Relaxed structures: amorphous SiO2/HfO2 with an oxide layer of 75% Nd and 25% Ta

Each slab has the added oxide between SiO2 below and HfO2 above. Learned potentials melted, quenched and relaxed it. DFT then relaxed only its middle, for up to 12 steps.

A slab (Hf24Nd6O110Si24Ta2), relaxed in r2SCAN:
166
Lattice="10.5 0 0 0 10.5 0 0 0 29" pbc="T T F"
O 7.79 6.24 5.045
O 10.41 6.859 5.035
O 4.939 6.402 5.096
O 6.233 4.165 5.27
O 9.533 4.225 5.375
O 2.525 7.428 5.42
O 0.733 9.463 5.406
O 2.498 0.951 5.585
Si 6.339 5.727 5.6
Si 9.263 5.832 5.627
O 10.414 1.648 5.691
O 7.831 2.153 5.666
O 5.089 1.95 5.829
Si 0.988 7.881 5.755
Si 1.001 0.464 6.033
Si 6.422 2.822 6.137
Si 9.294 2.764 6.101
Si 3.802 6.824 6.212
Si 3.625 1.691 6.496
O 2.949 3.075 6.983
O 3.467 5.588 7.245
O 6.349 5.993 7.207
O 4.55 7.909 7.177
O 9.305 6.053 7.252
O 0.857 7.606 7.357
O 0.977 0.293 7.638
O 1.061 4.887 7.594
O 3.947 0.714 7.73
O 9.174 3.035 7.724
O 6.599 3.22 7.724
O 7.126 8.416 7.681
Si 2.572 4.368 7.857
Si 5.906 7.375 7.912
Si 0.24 6.236 7.987
O 9.079 9.995 8.37
O 6.504 0.295 8.475
Si 7.905 3.385 8.701
Si 7.565 9.588 8.7
Si 4.969 0.502 8.947
Si 0.039 10.427 8.937
O 2.904 4.184 9.41
O 7.983 4.813 9.499
O 5.668 7.155 9.492
O 0.26 6.301 9.578
O 4.457 9.655 9.686
O 0.748 9.265 9.845
O 7.934 2.274 9.877
O 10.264 1.098 9.996
O 4.838 1.697 10.048
O 7.417 9.034 10.212
Si 6.465 7.831 10.736
Si 9.044 1.725 10.947
Si 2.921 4.231 11.005
Si 7.983 5.234 11.085
Si 0.341 5.989 11.154
Si 4.117 9.299 11.222
O 2.775 8.441 11.318
Si 1.198 8.809 11.324
O 7.396 6.722 11.375
O 2.871 2.631 11.535
O 1.535 4.917 11.548
Si 4.292 1.709 11.575
O 9.863 2.855 11.725
O 4.203 4.831 11.704
O 9.48 5.377 11.67
O 0.515 7.439 11.84
O 5.382 8.454 11.797
O 3.877 0.198 12.014
O 8.341 0.753 12.024
O 7.112 4.239 11.951
O 0.899 9.961 12.453
O 5.257 2.302 12.67
Nd 0.977 2.46 13.084
Hf 5.552 4.303 13.108
O 5.529 6.234 13.759
Si 0.811 9.828 14.096
Nd 7.719 0.708 14.157
O 7.043 3.437 14.516
O 9.505 2.571 14.617
O 7.002 8.816 14.621
O 9.772 10.094 14.595
O 1.676 0.593 14.672
O 1.148 8.372 14.665
O 4.401 3.689 14.927
O 8.807 5.797 14.873
Ta 5.558 7.644 14.945
O 1.468 3.522 15.039
O 3.883 8.566 15.13
Ta 8.713 4.104 15.489
O 5.664 1.019 15.624
Nd 9.104 8.009 15.647
Hf 5.852 2.89 16.027
O 3.324 5.975 16.22
Hf 2.842 4.007 16.274
Hf 2.248 7.699 16.312
Nd 0.213 1.571 16.387
O 6.14 6.751 16.428
O 0.397 6.808 16.511
Nd 3.69 0.17 16.576
O 8.579 0.829 16.789
O 7.434 3.8 16.982
O 9.857 4.033 17.045
O 1.645 9.503 17.287
O 2.309 2.122 17.462
O 4.744 3.635 17.576
O 4.391 8.639 17.617
O 8.619 8.826 17.79
O 1.792 4.566 17.968
Nd 4.839 6.089 18.2
Hf 0.278 5.897 18.258
O 2.189 7.112 18.403
O 8.633 5.884 18.481
O 4.889 0.837 18.593
Hf 8.616 0.427 18.703
O 10.109 1.986 18.764
Hf 8.484 3.74 18.839
O 7.311 2.024 19.049
Hf 1.521 3.056 19.212
Hf 1.397 8.796 19.234
O 6.249 7.474 19.256
Hf 8.281 7.7 19.348
Hf 5.139 9.326 19.266
Hf 5.279 2.715 19.357
O 10.386 7.381 19.536
O 6.598 4.374 19.669
O 10.404 4.359 19.732
O 10.249 9.958 19.729
O 3.404 3.745 19.796
O 3.19 9.625 19.831
O 7.087 9.85 19.752
O 1.554 3.175 21.392
O 5.052 3.174 21.392
O 8.553 3.174 21.393
O 1.551 8.424 21.393
O 5.054 8.424 21.395
O 8.553 8.424 21.395
O 1.554 0.45 21.588
O 5.056 0.449 21.588
O 8.553 0.448 21.593
O 1.557 5.7 21.585
O 5.053 5.699 21.589
O 8.554 5.697 21.592
Hf 3.304 4.585 21.877
Hf 6.803 4.586 21.877
Hf 10.305 4.586 21.876
Hf 3.304 9.836 21.877
Hf 6.804 9.835 21.882
Hf 10.304 9.835 21.88
Hf 1.555 1.922 22.975
Hf 5.055 1.92 22.976
Hf 8.554 1.921 22.977
Hf 1.556 7.169 22.976
Hf 5.053 7.17 22.978
Hf 8.555 7.17 22.978
O 3.304 3.213 23.349
O 6.8 3.212 23.348
O 10.305 3.212 23.346
O 3.3 8.463 23.347
O 3.305 0.773 23.402
O 6.803 0.773 23.407
O 10.305 0.773 23.402
O 3.305 6.022 23.404
O 6.802 6.023 23.402
O 10.307 6.02 23.401
O 6.803 8.463 23.353
O 10.304 8.46 23.35

A slab (Hf24Nd6O110Si24Ta2), relaxed in r2SCAN:
166
Lattice="10.5 0 0 0 10.5 0 0 0 29" pbc="T T F"
O 7.074 5.351 5.019
O 8.519 3.264 5.09
O 4.987 6.878 5.179
O 9.658 9.838 5.21
O 0.181 1.954 5.358
O 0.359 4.674 5.371
O 2.232 6.563 5.449
O 10.15 7.222 5.382
O 5.812 2.971 5.457
O 3.707 4.437 5.494
O 7.643 7.976 5.46
Si 7.146 3.866 5.687
Si 6.57 6.749 5.669
Si 9.993 3.36 5.781
Si 3.713 6.039 5.842
Si 9.18 8.419 5.886
Si 0.029 0.477 6.01
Si 0.732 6.16 5.95
O 3.584 1.677 6.102
Si 4.358 3.107 6.191
O 1.559 10.446 6.218
Si 2.772 0.63 7.061
O 7.267 3.893 7.312
O 6.54 6.491 7.258
O 9.819 3.483 7.393
O 3.912 6.239 7.446
O 9.779 0.637 7.454
O 9.44 8.628 7.505
O 0.684 6.24 7.58
O 3.672 9.899 7.662
O 4.418 3.445 7.761
O 2.139 1.494 8.289
Si 8.556 4.02 8.267
Si 5.299 6.483 8.27
Si 9.726 9.904 8.531
O 8.817 5.601 8.59
O 5.255 8.006 8.848
Si 10.306 6.156 8.994
Si 4.133 9.16 9.014
Si 4.396 4.061 9.233
O 2.885 4.61 9.274
O 0.634 9.955 9.271
O 5.428 5.326 9.369
O 8.348 9.945 9.351
Si 1.276 0.946 9.621
O 8.266 3.207 9.631
O 2.848 8.406 9.642
O 10.395 1.801 9.985
O 0.505 5.057 10.014
O 10.186 7.439 10.043
O 4.716 10.179 10.165
O 4.681 3.174 10.558
Si 2.02 4.971 10.555
Si 9.052 2.337 10.741
O 2.088 0.865 10.95
Si 8.09 9.994 10.923
O 2.549 6.333 11.232
Si 2.704 7.922 11.165
O 8.002 1.09 11.276
O 6.77 9.195 11.395
Si 10.345 8.088 11.566
Si 5.198 9.6 11.601
O 2.399 3.829 11.655
O 9.405 9.427 11.665
O 1.387 8.562 11.822
O 4.138 8.322 11.934
Si 3.969 3.303 12.035
O 9.439 2.935 12.15
O 3.725 1.876 12.702
Nd 1.095 1.976 12.743
O 9.9 7.176 12.796
O 5.216 10.315 13.04
O 4.77 4.207 13.094
Nd 8.004 1.537 13.88
O 1.884 3.614 14.192
Ta 3.981 0.789 14.367
O 2.813 6.562 14.361
Nd 4.599 7.778 14.4
O 2.155 0.801 14.532
O 10.034 1.564 14.473
Si 9.818 7.232 14.456
O 0.134 5.888 14.904
O 8.311 7.24 14.957
O 7.144 3.27 15.124
Hf 5.286 4.206 15.084
O 5.848 6.1 15.08
Ta 1.867 5.118 15.178
O 0.098 8.465 15.184
O 4.6 2.169 15.368
O 4.266 9.783 15.544
O 7.481 0.099 15.581
O 3.591 4.77 16.231
Nd 0.834 1.771 16.308
O 1.027 4.138 16.657
Nd 7.467 6.466 16.861
Hf 7.597 3.172 17.148
Hf 0.462 8.645 17.129
O 1.608 10.185 17.064
O 5.952 4.333 17.2
O 8.897 4.618 17.214
O 1.708 7.007 17.541
Hf 7.558 10.491 17.474
O 9.026 1.649 17.596
O 6.175 1.538 17.77
Nd 3.815 0.044 17.884
O 5.305 6.765 17.869
O 9.637 6.951 17.862
O 2.545 2.038 17.98
Hf 0.258 5.227 18.119
O 9.118 9.336 18.07
Hf 4.218 5.075 18.173
O 6.141 9.29 18.222
O 2.267 4.894 18.894
O 7.603 3.339 19.271
O 0.149 3.592 19.31
O 3.667 8.742 19.286
O 0.776 8.734 19.37
O 4.381 3.578 19.488
Hf 2.234 7.351 19.537
Hf 5.549 7.85 19.511
Hf 9.315 2.08 19.633
Hf 2.16 2.885 19.629
Hf 9.422 7.903 19.627
Hf 5.864 2.232 19.654
O 7.51 7.105 19.741
O 7.619 0.889 20.087
O 4.241 1.01 20.054
O 0.605 1.253 20.097
O 0.358 6.322 20.062
O 4.107 6.329 20.053
O 2.311 2.279 21.711
O 5.816 2.276 21.711
O 9.314 2.279 21.714
O 2.311 7.53 21.713
O 5.816 7.526 21.708
O 9.317 7.527 21.708
O 2.315 5 21.908
O 5.815 4.999 21.901
O 9.315 4.999 21.91
O 5.816 10.248 21.904
O 2.314 10.252 21.91
O 9.314 10.25 21.905
Hf 0.563 0.866 22.197
Hf 4.065 0.863 22.193
Hf 7.565 0.865 22.195
Hf 0.565 6.115 22.196
Hf 4.065 6.114 22.192
Hf 7.565 6.113 22.191
Hf 2.314 3.527 23.297
Hf 5.814 3.528 23.294
Hf 9.314 3.528 23.3
Hf 2.313 8.778 23.298
Hf 5.815 8.776 23.294
Hf 9.314 8.777 23.294
O 0.564 2.233 23.672
O 4.064 2.231 23.666
O 7.565 2.233 23.67
O 0.565 4.676 23.724
O 4.066 4.673 23.719
O 7.561 4.676 23.721
O 0.562 7.483 23.671
O 4.066 7.48 23.666
O 7.566 7.482 23.664
O 0.561 9.925 23.722
O 4.065 9.922 23.721
O 7.563 9.924 23.721

A slab (Hf24Nd6O110Si24Ta2), relaxed in r2SCAN:
166
Lattice="10.5 0 0 0 10.5 0 0 0 29" pbc="T T F"
O 1.726 0.815 5.072
O 8.563 4.352 5.125
O 8.873 7.211 5.205
O 9.904 9.843 5.193
O 4.494 1.259 5.271
O 7.326 1.817 5.396
O 9.898 2.016 5.43
O 2.766 3.223 5.453
Si 0.227 0.651 5.734
O 5.592 3.574 5.677
O 6.58 5.995 5.734
Si 2.967 1.622 5.764
Si 8.563 2.838 5.811
Si 8.208 5.837 5.781
Si 5.797 2.002 5.939
O 1.761 5.754 5.958
Si 9.53 8.482 6.02
Si 2.728 4.519 6.407
Si 5.654 4.928 6.542
O 0.451 7.987 6.574
O 4.114 5.325 6.668
Si 1.43 6.865 7.109
O 8.553 8.902 7.234
O 0.432 0.506 7.35
O 2.876 1.287 7.358
O 8.455 3.114 7.425
O 8.64 5.703 7.352
O 5.712 1.647 7.509
O 2.737 7.598 7.739
O 4.396 9.762 7.737
O 2.188 3.916 7.822
O 6.353 4.644 7.989
Si 7.969 4.474 8.199
Si 1.719 0.686 8.333
O 0.811 6.047 8.361
Si 5.36 0.395 8.475
Si 3.34 8.848 8.531
Si 8.082 9.222 8.731
O 6.681 10.021 8.652
O 2.103 9.788 9.011
Si 1.725 4.893 9.111
O 1.363 1.728 9.526
O 7.702 7.764 9.488
O 9.189 9.933 9.636
O 8.367 4.305 9.711
O 4.871 0.934 9.89
O 3.135 5.289 9.909
O 4.059 8.333 9.871
O 0.702 4.423 10.264
O 5.736 6.023 10.376
O 8.776 1.758 10.63
Si 6.933 7.106 10.744
Si 8.207 3.22 10.905
Si 4.279 5.612 11.024
Si 9.17 0.227 11.053
Si 1.315 1.518 11.125
O 6.712 3.196 11.425
Si 4.485 8.422 11.41
O 0.278 0.283 11.455
O 6.113 8.333 11.514
O 2.69 1.152 11.805
Si 0.301 4.187 11.835
O 3.841 6.975 11.933
Nd 4.946 1.568 11.977
O 9.144 4.009 12.016
O 7.745 6.567 12.029
O 0.766 2.668 12.051
O 8.305 10.077 12.213
O 4.434 4.571 12.262
O 4.173 9.709 12.264
O 1.002 5.104 12.896
O 0.894 7.761 13.091
Nd 6.827 4.784 13.224
Nd 1.804 9.896 13.161
Nd 7.511 8.444 13.65
O 6.737 2.246 13.856
Nd 2.693 5.908 13.924
O 3.185 8.355 14.332
O 9.153 6.909 14.488
Si 0.081 7.706 14.459
O 3.813 0.49 14.728
O 6.379 6.455 14.738
O 3.013 3.494 14.805
O 10.261 9.278 14.847
O 1.392 0.949 14.857
O 5.662 9.053 15.076
Si 4.091 9.437 15.103
O 7.957 4.165 15.354
Ta 7.359 2.388 15.584
O 1.02 6.931 15.573
O 8.748 1.072 15.802
Ta 2.898 1.999 15.813
O 5.514 2.36 16.111
Hf 0.078 0.368 16.223
Hf 8.255 6.123 16.208
Hf 5.55 7.381 16.468
O 3.68 6.282 16.624
O 7.663 8.01 16.601
O 3.623 8.952 16.643
O 1.25 1.996 16.937
Hf 2.087 7.547 17.157
O 3.788 0.867 17.343
O 6.549 5.785 17.312
O 0.874 9.303 17.292
O 3.291 3.167 17.526
O 9.429 5.732 17.697
O 7.433 2.321 17.761
Hf 5.331 2.175 18.112
O 5.511 8.54 18.145
O 1.639 5.959 18.376
Hf 3.555 5.005 18.452
Hf 4.038 9.841 18.57
O 10.412 0.841 18.703
Nd 7.512 9.17 18.809
Hf 1.634 2.346 18.959
O 5.285 3.913 19.035
O 2.539 8.438 19.065
O 5.55 0.487 19.154
O 0.004 3.53 19.172
Hf 8.802 2.31 19.253
O 4.684 6.367 19.265
Hf 6.505 5.6 19.363
Hf 10.376 5.744 19.382
Hf 0.811 9.509 19.373
O 10.346 7.791 19.463
O 2.442 0.504 19.701
O 2.58 3.908 19.843
O 8.001 4.126 19.832
O 7.731 7.189 19.806
O 8.162 0.569 19.888
O 1.258 2.238 21.438
O 6.508 2.238 21.444
O 1.256 5.74 21.439
O 6.506 5.741 21.444
O 1.256 9.238 21.439
O 6.505 9.239 21.445
O 3.787 2.239 21.638
O 9.036 2.24 21.641
O 3.785 5.739 21.638
O 9.034 5.742 21.642
O 3.784 9.24 21.639
O 9.033 9.24 21.642
Hf 2.673 0.49 21.922
Hf 7.922 0.49 21.93
Hf 2.674 3.988 21.923
Hf 7.924 3.99 21.928
Hf 2.672 7.489 21.923
Hf 7.92 7.491 21.931
Hf 0.011 2.239 23.026
Hf 5.259 2.238 23.028
Hf 0.009 5.74 23.026
Hf 5.257 5.738 23.028
Hf 0.009 9.239 23.026
Hf 5.256 9.239 23.029
O 1.304 0.49 23.394
O 6.553 0.489 23.401
O 1.305 3.987 23.393
O 6.554 3.989 23.398
O 1.304 7.49 23.396
O 6.552 7.489 23.403
O 4.112 0.49 23.451
O 9.364 0.49 23.454
O 4.113 3.989 23.452
O 9.365 3.992 23.453
O 4.112 7.489 23.45
O 9.364 7.491 23.455

A slab (Hf24Nd6O110Si24Ta2), relaxed in r2SCAN:
166
Lattice="10.5 0 0 0 10.5 0 0 0 29" pbc="T T F"
O 9.453 1.031 5.016
O 2.692 1.472 5.028
O 0.976 9.902 5.008
O 9.105 8.671 5.214
O 3.424 9.337 5.201
O 3.265 4.152 5.25
O 4.354 6.725 5.274
O 8.498 3.562 5.397
Si 9.963 10.041 5.527
O 0.69 3.065 5.646
Si 2.359 10.477 5.623
O 5.934 4.643 5.686
O 8.193 6.123 5.741
Si 9.647 2.476 5.811
Si 2.338 2.895 5.778
Si 4.397 5.188 5.889
Si 4.208 8.184 6.021
Si 7.524 4.675 6.125
Si 8.807 7.499 6.347
O 5.645 8.907 6.299
O 9.979 10.101 7.149
O 10.143 7.243 7.211
O 2.252 0.192 7.255
O 2.799 2.696 7.335
O 9.347 2.107 7.374
O 3.351 7.867 7.374
O 7.481 0.161 7.501
O 3.961 5.355 7.457
O 7.769 8.031 7.454
Si 6.704 9.219 7.484
O 7.533 4.379 7.712
Si 9.003 0.622 7.931
Si 2.952 1.328 8.199
Si 3.072 6.487 8.209
O 1.5 6.109 8.342
O 4.458 0.77 8.463
Si 0.02 6.616 8.678
O 5.983 9.165 8.919
Si 7.95 4.82 9.194
O 9.513 5.379 9.161
O 8.888 0.858 9.527
O 3.722 6.855 9.611
Si 5.219 10.413 9.618
O 2.363 1.493 9.682
O 7.043 6.067 9.725
O 0.208 7.624 9.93
O 7.928 3.391 10.099
O 6.308 0.974 10.274
Si 7.796 1.689 10.45
O 4.166 9.556 10.553
Si 3.875 7.934 10.805
Si 6.806 7.009 11.103
Si 2.144 1.73 11.284
O 1.088 2.898 11.427
O 7.727 8.261 11.379
Si 0.797 7.444 11.467
O 5.237 7.351 11.481
O 2.426 7.78 11.541
O 1.632 0.334 11.913
O 8.286 1.541 11.957
Nd 9.82 4.005 11.966
O 3.558 2.071 12.102
O 0.348 6.049 12.094
O 7.176 5.768 12.156
O 0.156 8.69 12.337
O 4.897 4.201 12.91
Nd 8.227 9.847 13.01
Si 1.059 9.873 13.072
Si 4.373 2.69 13.349
Si 6.268 5.016 13.271
O 7.429 3.958 13.759
O 10.342 0.078 13.882
O 5.683 1.912 13.894
O 2.236 9.323 14.014
O 10.332 3.618 14.082
O 6.69 8.71 14.342
O 5.771 6.102 14.38
O 3.429 2.849 14.721
O 8.026 1.014 15.072
Ta 7.106 2.646 15.12
O 8.274 6.708 15.127
Si 6.78 7.286 15.05
Nd 10.257 1.77 15.419
Nd 9.875 5.271 15.509
Nd 3.172 8.898 15.92
O 8.597 3.417 16.117
O 5.873 3.598 16.229
Nd 3.433 4.957 16.187
O 1.908 6.843 16.317
O 1.696 0.345 16.371
Hf 3.16 1.748 16.451
O 1.564 3.414 16.466
O 6.004 7.267 16.506
O 4.608 0.381 16.69
O 4.153 2.898 17.829
O 10.254 5.324 17.921
O 10.121 1.732 17.964
O 4.873 5.502 18.04
O 7.034 1.795 18.121
O 10.272 8.788 18.053
O 2.274 8.858 18.125
O 7.363 5.453 18.185
O 4.897 8.694 18.163
O 7.388 8.794 18.157
Hf 6.083 10.443 18.196
Hf 6.126 3.72 18.274
O 2.269 5.233 18.278
Hf 1.027 7.075 18.295
O 2.137 1.742 18.391
Hf 0.945 3.547 18.434
Ta 6.149 7.128 18.433
Hf 0.896 0.027 18.452
Hf 8.673 1.798 19.546
O 4.677 0.278 19.593
Hf 8.847 5.314 19.6
Hf 8.851 8.811 19.609
Hf 3.624 2.031 19.728
Hf 3.643 5.353 19.733
Hf 3.554 8.876 19.693
O 9.919 3.546 19.787
O 9.974 7.022 19.797
O 9.898 0.087 19.862
O 4.813 7.079 19.939
O 7.386 0.066 20.028
O 7.46 3.573 20.002
O 4.854 3.67 19.999
O 2.229 7.12 20.039
O 2.204 3.595 20.143
O 7.424 7.117 20.053
O 2.148 10.459 20.139
O 3.325 1.838 21.764
O 8.576 1.837 21.765
O 3.325 5.331 21.762
O 8.574 5.334 21.767
O 3.323 8.836 21.759
O 8.573 8.835 21.765
O 0.797 1.84 21.96
O 6.047 1.833 21.953
O 0.795 5.335 21.958
O 6.046 5.329 21.959
O 0.795 8.836 21.96
O 6.045 8.831 21.956
Hf 1.911 0.088 22.246
Hf 7.162 0.083 22.246
Hf 1.915 3.588 22.248
Hf 7.165 3.582 22.247
Hf 1.91 7.085 22.243
Hf 7.161 7.081 22.247
Hf 4.579 1.831 23.347
Hf 4.576 5.329 23.348
Hf 4.574 8.831 23.345
Hf 9.824 8.834 23.35
Hf 9.828 1.837 23.351
Hf 9.827 5.334 23.351
O 3.281 0.083 23.719
O 8.531 0.085 23.722
O 3.284 3.586 23.723
O 8.533 3.585 23.723
O 3.28 7.086 23.715
O 8.529 7.088 23.722
O 0.472 0.087 23.771
O 5.723 0.081 23.769
O 0.476 3.588 23.776
O 5.726 3.578 23.772
O 0.472 7.084 23.772
O 5.721 7.079 23.771

A slab (Hf24Nd6O110Si24Ta2), relaxed in r2SCAN:
166
Lattice="10.5 0 0 0 10.5 0 0 0 30" pbc="T T F"
O 9.097 1.572 5.429
O 8.231 4.339 5.517
O 7.171 6.848 5.519
O 8.261 9.441 5.574
O 0.413 10.182 5.818
Si 9.341 0.075 6.08
Si 8.939 3.014 6.22
O 5.529 4.785 6.189
Si 7.1 5.345 6.199
Si 7.196 8.347 6.206
O 5.653 8.899 6.224
O 3.192 10.084 6.17
O 5.599 0.946 6.403
O 2.897 3.779 6.642
O 10.487 3.394 6.731
Si 4.717 10.113 6.79
Si 1.708 10.411 6.801
O 1.726 1.472 7.24
O 7.702 2.66 7.244
Si 4.393 4.19 7.247
Si 1.526 3.075 7.305
Si 6.295 1.896 7.541
O 9.164 0.213 7.697
O 7.702 8.119 7.736
O 7.541 5.536 7.759
O 5.116 2.912 7.943
O 1.435 9.415 8.058
O 4.487 10.1 8.399
O 4.138 5.215 8.48
O 6.744 0.899 8.733
Si 7.386 6.855 8.702
O 1.603 3.578 8.838
Si 8.28 0.438 9.018
O 3.237 7.594 9.065
O 5.848 6.997 9.201
Si 4.351 6.478 9.431
Si 2.149 8.776 9.375
O 9.772 4.576 9.926
O 8.212 9.55 9.905
O 8.937 1.543 9.973
O 8.267 6.718 10.023
Si 4.421 10.377 9.998
Si 0.823 4.044 10.182
O 0.967 8.085 10.252
O 2.892 9.877 10.309
O 4.57 1.444 10.502
O 1.602 5.471 10.499
O 5.53 9.516 10.802
Si 8.984 5.591 10.929
O 4.302 6.046 11.016
Si 1.034 6.805 11.218
O 0.695 3.031 11.406
Ta 7.356 9.662 11.574
O 10.074 6.466 11.811
O 6.738 1.006 11.937
O 8.024 4.748 11.905
Si 5.221 1.593 11.992
Nd 9.063 2.322 11.988
Si 3.437 5.992 12.371
O 2.167 7.053 12.394
O 2.942 4.476 12.706
O 7.253 8.217 12.723
O 8.827 10.407 12.658
O 4.194 0.605 12.852
O 5.458 2.885 12.922
Nd 6.612 5.61 13.61
O 4.335 6.554 13.604
Si 2.041 3.777 13.842
O 2.086 2.119 13.904
O 0.521 4.397 13.886
Si 3.3 0.938 14.129
O 8.979 6.186 14.516
O 7.964 3.202 14.565
Nd 8.293 9.324 14.643
O 2.579 10.15 14.812
O 6.858 0.404 14.944
Hf 6.157 2.232 14.901
Si 0.004 5.61 14.889
O 1.073 6.803 15.046
O 5.316 4.277 15.144
Nd 2.99 7.79 15.063
O 6.891 7.442 15.238
O 4.165 1.602 15.326
O 2.634 4.25 15.301
Si 8.119 6.675 15.948
Si 4.048 4.471 16.104
O 10.196 4.924 16.319
Hf 8.557 3.534 16.494
Nd 1.843 1.413 16.579
O 7.553 5.352 16.633
O 4.113 6.013 16.731
O 9.107 7.625 16.746
O 6.692 2.626 16.889
O 0.425 10.042 16.944
O 10.178 2.328 17.016
O 3.908 3.422 17.342
Nd 10.311 6.232 18.347
O 3.984 0.761 18.477
Hf 5.323 2.536 18.519
O 8.827 4.001 18.523
Hf 5.149 6.343 18.518
O 3.968 8.151 18.521
O 6.465 7.924 18.645
O 1.316 8.054 18.568
O 6.499 0.777 18.721
O 1.128 4.238 18.741
Ta 0.21 9.735 18.746
O 1.361 1.052 18.777
O 6.006 4.499 18.814
Hf 10.32 2.637 19.098
Hf 5.202 9.677 19.098
O 9.407 0.672 19.237
O 9.295 8.587 19.331
O 3.664 6 19.811
O 3.721 2.823 20.032
O 8.82 6.072 20.092
Hf 2.57 7.891 20.117
Hf 2.753 1.014 20.227
Hf 2.414 4.42 20.221
Hf 7.616 4.42 20.153
Hf 7.72 7.752 20.236
Hf 7.734 1.049 20.273
O 6.384 2.614 20.559
O 8.898 2.748 20.595
O 1.263 9.692 20.553
O 3.849 9.707 20.566
O 1.228 2.63 20.739
O 1.298 6.239 20.667
O 6.358 6.21 20.68
O 6.674 9.653 20.677
O 2.369 0.923 22.322
O 7.621 0.93 22.328
O 2.372 4.426 22.323
O 7.622 4.42 22.328
O 2.371 7.924 22.327
O 7.621 7.925 22.328
O 5.093 0.926 22.518
O 10.342 0.924 22.517
O 5.094 4.424 22.521
O 10.344 4.426 22.52
O 5.095 7.924 22.522
O 10.342 7.925 22.521
Hf 0.958 2.675 22.804
Hf 6.211 2.675 22.814
Hf 0.959 6.176 22.809
Hf 6.208 6.174 22.811
Hf 0.959 9.675 22.808
Hf 6.208 9.676 22.809
Hf 3.622 0.923 23.907
Hf 8.874 0.924 23.912
Hf 3.622 4.422 23.91
Hf 8.874 4.423 23.913
Hf 3.623 7.923 23.911
Hf 8.873 7.924 23.911
O 2.328 2.675 24.277
O 4.769 2.672 24.336
O 7.579 2.678 24.291
O 10.022 2.673 24.332
O 2.328 6.175 24.284
O 4.769 6.173 24.335
O 7.579 6.176 24.284
O 10.02 6.174 24.335
O 2.328 9.679 24.282
O 4.769 9.674 24.333
O 7.578 9.678 24.282
O 10.02 9.675 24.335
